Relaxed surfaces of HfSSe (R3m)

Miller indices refer to the conventional cell with roughly a = 3.6 Å, c = 17.7 Å. A slab's termination, or an adsorbate's site, needn't be the most stable one. Unless it was free, the lattice is the bulk crystal's, which may come from another functional.

A (0001) slab (3 Hf, 3 S and 3 Se atoms), relaxed in r2SCAN+rVV10 with the first 3 atoms held:
9
Lattice="3.6933 0 0 -1.8466 3.1985 0 0 0 30.3464" pbc="T T F"
S 0 2.132 13.678
Hf 1.847 1.066 15.061
Se 0 0 16.668
S 0 0 7.486
Hf 0 2.132 8.871
Se 1.847 1.066 10.476
S 1.847 1.066 19.863
Hf 0 0 21.248
Se 0 2.132 22.852

A (11-20) slab (20 Hf, 20 S and 20 Se atoms), relaxed in r2SCAN+rVV10:
60
Lattice="6.536 0 0 2.3622 12.0938 0 0 0 33.4663" pbc="T T F"
Se 3.814 10.336 7.064
S 4.619 1.531 7.432
Hf 8.705 12.034 7.938
Se 5.475 7.552 9.092
Se 1.076 1.55 9.384
S 3.415 4.479 9.365
Hf 3.615 9.198 9.415
Hf 5.133 2.831 9.464
S 7.881 10.579 9.635
Hf 4.448 6.04 10.926
Se 6.61 4.467 11.004
S 2.496 7.707 11.122
Se 4.669 10.682 11.206
Hf 0.041 0.015 11.381
S 4.47 1.48 11.371
Se 5.682 7.563 12.947
S 3.552 4.651 13.03
Hf 3.524 9.025 13.047
Se 1.234 1.604 13.057
Hf 5.516 3.13 13.059
S 8.026 10.631 13.138
Hf 4.548 6.094 14.84
Hf 0.112 0.048 14.928
S 4.63 1.608 14.908
Se 6.76 4.601 14.859
S 2.542 7.651 14.896
Se 4.686 10.636 14.864
Se 1.279 1.606 16.733
Hf 5.562 3.089 16.733
S 3.594 4.652 16.733
Se 5.732 7.601 16.733
Hf 3.566 9.109 16.733
S 8.059 10.659 16.733
Hf 0.112 0.048 18.538
S 4.63 1.608 18.558
Se 6.76 4.601 18.607
Hf 4.548 6.094 18.626
S 2.542 7.651 18.571
Se 4.686 10.636 18.603
S 8.026 10.631 20.329
Se 1.234 1.604 20.409
Hf 5.516 3.13 20.407
S 3.552 4.651 20.436
Hf 3.524 9.025 20.419
Se 5.682 7.563 20.52
Hf 0.041 0.015 22.085
S 4.47 1.48 22.096
S 2.496 7.707 22.344
Se 4.669 10.682 22.26
Se 6.61 4.467 22.462
Hf 4.448 6.04 22.54
S 7.881 10.579 23.831
Hf 5.133 2.831 24.003
Se 1.076 1.55 24.082
S 3.415 4.479 24.101
Hf 3.615 9.198 24.052
Se 5.475 7.552 24.375
Hf 8.705 12.034 25.528
S 4.619 1.531 26.035
Se 3.814 10.336 26.402

A (1 0 -1 10) slab (10 Hf, 10 S and 10 Se atoms), relaxed in r2SCAN+rVV10 with the first 14 atoms held:
30
Lattice="3.6933 0 0 0 12.3224 0 0 0 30.9508" pbc="T T F"
S 0 9.191 12.225
Se 1.847 2.98 12.311
Hf 0 1.252 13.167
S 1.847 11.958 13.829
Se 0 5.747 13.915
Hf 1.847 4.019 14.77
S 0 2.403 15.432
Se 1.847 8.515 15.519
Hf 0 6.786 16.374
S 1.847 5.171 17.036
Se 0 11.282 17.122
Hf 1.847 9.554 17.978
S 0 7.938 18.64
Se 1.847 1.727 18.726
Se 0 6.797 7.61
Hf 1.847 5.153 8.766
S 0 3.587 8.922
Se 1.847 9.757 9.088
Hf 0 8.059 9.932
Se 0 0.211 10.707
S 1.847 6.48 10.808
Hf 1.847 10.811 11.57
Hf 0 12.314 19.572
Se 0 4.492 20.216
S 1.847 10.707 20.245
Hf 1.847 2.753 21.2
S 0 1.161 21.849
Se 1.847 7.366 22.426
Hf 0 5.603 22.51
S 1.847 3.987 23.374

A (01-18) slab (9 Hf, 9 S and 9 Se atoms), relaxed in r2SCAN+rVV10 with the first 15 atoms held:
27
Lattice="3.6933 0 0 0 10.5319 0 0 0 33.6827" pbc="T T F"
Se 1.847 0.249 13.048
Hf 1.847 8.111 12.998
S 1.847 5.573 13.129
Hf 0 5.521 14.874
Se 0 8.19 14.925
S 0 2.983 15.005
Hf 1.847 2.931 16.751
Se 1.847 5.6 16.801
S 1.847 0.393 16.882
Hf 0 0.34 18.627
Se 0 3.01 18.677
S 0 8.334 18.758
Hf 1.847 8.282 20.503
Se 1.847 0.419 20.554
S 1.847 5.744 20.634
S 0 2.993 7.563
Hf 1.847 2.491 9.046
S 1.847 0.069 9.348
Se 0 2.827 11.034
Hf 0 0.189 11.148
S 0 8.164 11.256
S 0 3.168 22.351
Hf 0 5.658 22.355
Se 0 8.342 22.438
Hf 1.847 3.115 24.175
Se 1.847 5.679 24.345
Se 0 2.258 25.709
